Relaxed surfaces of Fe3BO5 (P2/m)

Miller indices refer to the conventional cell with roughly a = 5.4 Å, b = 3.0 Å, c = 10.7 Å, beta = 94.6°. A slab's termination, or an adsorbate's site, needn't be the most stable one. Unless it was free, the lattice is the bulk crystal's, which may come from another functional.

A (100) slab with O2H added as an adsorbate (8 B, 24 Fe, 1 H and 42 O atoms, net moment 1 μB), relaxed in r2SCAN+U with the first 22 atoms held:
75
Lattice="6.1666 0 0 0 10.6598 0 0 0 25.1198" pbc="T T F"
Fe 5.979 4.946 6.218
Fe 3.54 9.741 6.165
O 2.284 8.301 6.381
O 5.247 8.516 6.371
O 1.394 4.159 6.752
O 1.953 0.406 6.986
O 4.638 0.437 7.047
O 4.454 4.168 7.065
Fe 0.218 10.189 7.142
Fe 1.66 2.365 7.185
Fe 4.705 2.326 7.36
B 5.748 7.856 7.447
O 5.848 6.466 7.549
B 2.733 7.815 7.553
O 2.916 6.471 7.805
Fe 1.377 5.349 8.501
Fe 4.349 5.409 8.534
O 6.163 8.606 8.538
O 0.148 2.228 8.608
O 3.044 8.694 8.613
Fe 3.057 0.099 8.668
O 3.108 2.134 8.736
O 5.986 4.367 9.637
B 6.142 2.979 9.718
O 3 4.281 9.727
B 3.043 2.899 9.875
O 1.661 10.569 10.046
Fe 1.479 8.434 10.073
Fe 4.584 8.473 10.061
O 4.453 10.581 10.055
O 1.417 6.461 10.335
O 4.497 6.49 10.273
Fe 6.133 0.358 11.02
O 6.1 2.392 10.957
O 3.018 2.324 11.106
Fe 2.977 5.636 11.336
Fe 6.069 5.615 11.288
O 6.11 8.915 11.505
Fe 3.033 0.22 11.616
O 3.024 8.852 11.666
O 4.504 4.787 12.302
O 1.418 4.747 12.359
Fe 1.475 2.76 12.539
Fe 4.575 2.811 12.519
O 1.352 0.662 12.563
O 4.724 0.682 12.558
B 6.125 8.338 12.737
O 6.104 6.954 12.886
B 3 8.277 12.91
O 2.879 6.887 12.996
O 6.152 9.091 13.877
Fe 6.06 0.487 14.025
O 6.11 2.513 14.046
O 3.069 2.662 14.035
O 3.085 9.047 14.026
Fe 1.294 5.855 14.088
Fe 4.505 5.869 14.103
O 6.076 4.738 14.836
B 5.999 3.395 15.121
O 2.822 4.781 15.087
Fe 3.197 0.9 15.153
B 2.817 3.4 15.17
Fe 1.5 8.963 15.325
Fe 4.656 8.839 15.402
O 4.858 0.096 15.514
O 1.362 0.267 15.489
O 1.379 7.094 15.575
O 4.501 7.031 15.799
O 2.55 2.702 16.313
O 5.854 2.92 16.378
Fe 2.905 6.326 16.411
Fe 0.984 1.664 16.829
O 2.319 0.374 18.37
O 1.052 1.064 18.591
H 2.947 0.975 18.797

A (100) slab with O2H added as an adsorbate (8 B, 24 Fe, 1 H and 42 O atoms, net moment 1 μB), relaxed in r2SCAN+U with the first 22 atoms held:
75
Lattice="6.1666 0 0 0 10.6598 0 0 0 25.1198" pbc="T T F"
Fe 5.979 4.946 6.218
Fe 3.54 9.741 6.165
O 2.284 8.301 6.381
O 5.247 8.516 6.371
O 1.394 4.159 6.752
O 1.953 0.406 6.986
O 4.638 0.437 7.047
O 4.454 4.168 7.065
Fe 0.218 10.189 7.142
Fe 1.66 2.365 7.185
Fe 4.705 2.326 7.36
B 5.748 7.856 7.447
O 5.848 6.466 7.549
B 2.733 7.815 7.553
O 2.916 6.471 7.805
Fe 1.377 5.349 8.501
Fe 4.349 5.409 8.534
O 6.163 8.606 8.538
O 0.148 2.228 8.608
O 3.044 8.694 8.613
Fe 3.057 0.099 8.668
O 3.108 2.134 8.736
O 5.985 4.367 9.637
B 6.142 2.98 9.718
O 3.001 4.28 9.728
B 3.044 2.899 9.875
O 1.663 10.569 10.047
Fe 1.481 8.433 10.073
Fe 4.585 8.472 10.061
O 4.454 10.581 10.056
O 1.417 6.46 10.335
O 4.496 6.49 10.274
Fe 6.137 0.359 11.016
O 6.101 2.393 10.957
O 3.019 2.323 11.107
Fe 2.978 5.635 11.335
Fe 6.069 5.613 11.289
O 6.112 8.915 11.503
Fe 3.038 0.219 11.615
O 3.026 8.852 11.668
O 4.502 4.786 12.303
O 1.421 4.746 12.361
Fe 1.48 2.759 12.542
Fe 4.575 2.81 12.52
O 1.353 0.661 12.561
O 4.728 0.682 12.559
B 6.129 8.337 12.735
O 6.103 6.953 12.885
B 3.003 8.276 12.912
O 2.881 6.886 12.997
O 6.158 9.091 13.874
Fe 6.068 0.485 14.018
O 6.115 2.515 14.041
O 3.072 2.656 14.046
O 3.089 9.045 14.029
Fe 1.296 5.853 14.089
Fe 4.501 5.869 14.101
O 6.07 4.742 14.828
B 5.993 3.399 15.112
O 2.815 4.776 15.092
Fe 3.207 0.898 15.166
B 2.809 3.394 15.18
Fe 1.503 8.965 15.325
Fe 4.664 8.839 15.401
O 4.873 0.097 15.511
O 1.372 0.267 15.487
O 1.38 7.096 15.575
O 4.501 7.029 15.794
O 2.535 2.7 16.323
O 5.837 2.924 16.368
Fe 2.905 6.325 16.411
Fe 0.959 1.665 16.818
O 2.228 0.282 18.398
O 0.987 1.028 18.569
H 2.851 0.835 18.892

A (100) slab with O2H added as an adsorbate (8 B, 24 Fe, 1 H and 42 O atoms, net moment 1 μB), relaxed in r2SCAN+U with the first 22 atoms held:
75
Lattice="6.1666 0 0 0 10.6598 0 0 0 25.1198" pbc="T T F"
Fe 5.979 4.946 6.218
Fe 3.54 9.741 6.165
O 2.284 8.301 6.381
O 5.247 8.516 6.371
O 1.394 4.159 6.752
O 1.953 0.406 6.986
O 4.638 0.437 7.047
O 4.454 4.168 7.065
Fe 0.218 10.189 7.142
Fe 1.66 2.365 7.185
Fe 4.705 2.326 7.36
B 5.748 7.856 7.447
O 5.848 6.466 7.549
B 2.733 7.815 7.553
O 2.916 6.471 7.805
Fe 1.377 5.349 8.501
Fe 4.349 5.409 8.534
O 6.163 8.606 8.538
O 0.148 2.228 8.608
O 3.044 8.694 8.613
Fe 3.057 0.099 8.668
O 3.108 2.134 8.736
O 5.983 4.367 9.636
B 6.141 2.98 9.718
O 2.999 4.279 9.728
B 3.044 2.898 9.876
O 1.664 10.57 10.048
Fe 1.48 8.434 10.072
Fe 4.585 8.473 10.06
O 4.456 10.582 10.054
O 1.415 6.46 10.332
O 4.495 6.49 10.272
Fe 6.136 0.361 11.01
O 6.101 2.393 10.958
O 3.019 2.322 11.107
Fe 2.975 5.633 11.332
Fe 6.067 5.612 11.287
O 6.112 8.918 11.501
Fe 3.037 0.218 11.622
O 3.028 8.85 11.662
O 4.5 4.786 12.301
O 1.418 4.746 12.357
Fe 1.488 2.759 12.547
Fe 4.574 2.81 12.522
O 1.354 0.66 12.566
O 4.728 0.683 12.557
B 6.125 8.341 12.733
O 6.097 6.957 12.883
B 2.999 8.274 12.906
O 2.875 6.885 12.991
O 6.155 9.095 13.873
Fe 6.065 0.487 14.011
O 6.13 2.517 14.036
O 3.08 9.042 14.022
O 3.081 2.663 14.057
Fe 1.288 5.859 14.084
Fe 4.492 5.877 14.1
O 6.063 4.748 14.819
B 5.95 3.407 15.096
O 2.805 4.787 15.086
Fe 3.2 0.932 15.227
B 2.779 3.405 15.179
Fe 1.5 8.971 15.32
Fe 4.654 8.847 15.389
O 4.867 0.105 15.502
O 1.373 0.265 15.524
O 1.37 7.103 15.572
O 4.491 7.038 15.793
O 2.444 2.719 16.311
O 5.7 2.93 16.334
Fe 2.895 6.331 16.406
Fe 0.853 1.689 16.813
O 0.703 0.834 18.472
O 0.826 2.182 19.029
H 6.072 2.38 19.256

A (100) slab (8 B, 24 Fe and 40 O atoms), relaxed in r2SCAN+U with the first 22 atoms held:
72
Lattice="6.1666 0 0 0 10.6598 0 0 0 25.1198" pbc="T T F"
Fe 5.979 4.946 6.218
Fe 3.54 9.741 6.165
O 2.284 8.301 6.381
O 5.247 8.516 6.371
O 1.394 4.159 6.752
O 1.953 0.406 6.986
O 4.638 0.437 7.047
O 4.454 4.168 7.065
Fe 0.218 10.189 7.142
Fe 1.66 2.365 7.185
Fe 4.705 2.326 7.36
B 5.748 7.856 7.447
O 5.848 6.466 7.549
B 2.733 7.815 7.553
O 2.916 6.471 7.805
Fe 1.377 5.349 8.501
Fe 4.349 5.409 8.534
O 6.163 8.606 8.538
O 0.148 2.228 8.608
O 3.044 8.694 8.613
Fe 3.057 0.099 8.668
O 3.108 2.134 8.736
O 5.978 4.366 9.635
B 6.143 2.981 9.72
O 2.996 4.276 9.729
B 3.047 2.895 9.878
O 1.671 10.573 10.048
Fe 1.482 8.43 10.074
Fe 4.59 8.472 10.058
O 4.461 10.586 10.054
O 1.406 6.46 10.327
O 4.491 6.493 10.265
Fe 6.147 0.37 10.986
O 6.109 2.394 10.959
O 3.032 2.316 11.11
Fe 2.969 5.631 11.326
Fe 6.055 5.615 11.287
O 6.116 8.928 11.504
Fe 3.063 0.214 11.628
O 3.027 8.85 11.649
O 1.407 4.749 12.346
O 4.491 4.788 12.291
Fe 4.566 2.815 12.54
O 1.377 0.658 12.56
O 4.754 0.67 12.565
Fe 1.506 2.771 12.558
B 6.134 8.35 12.734
O 6.082 6.969 12.884
B 3.051 8.264 12.89
O 2.882 6.881 12.975
Fe 6.137 0.485 13.945
O 0.032 9.109 13.877
O 6.129 2.544 14.001
O 3.22 9.021 14
O 3.08 2.637 14.077
Fe 1.266 5.837 14.079
Fe 4.463 5.895 14.106
O 6.015 4.765 14.809
B 5.822 3.425 15.062
O 2.767 4.777 15.062
B 2.666 3.388 15.167
Fe 1.621 8.919 15.266
Fe 4.739 8.874 15.41
Fe 3.305 1.056 15.479
O 1.563 0.143 15.587
O 5.038 0.172 15.624
O 1.371 7.075 15.557
O 4.473 7.075 15.83
O 2.164 2.729 16.244
O 5.368 2.938 16.232
Fe 2.893 6.293 16.393
Fe 0.459 1.502 16.452
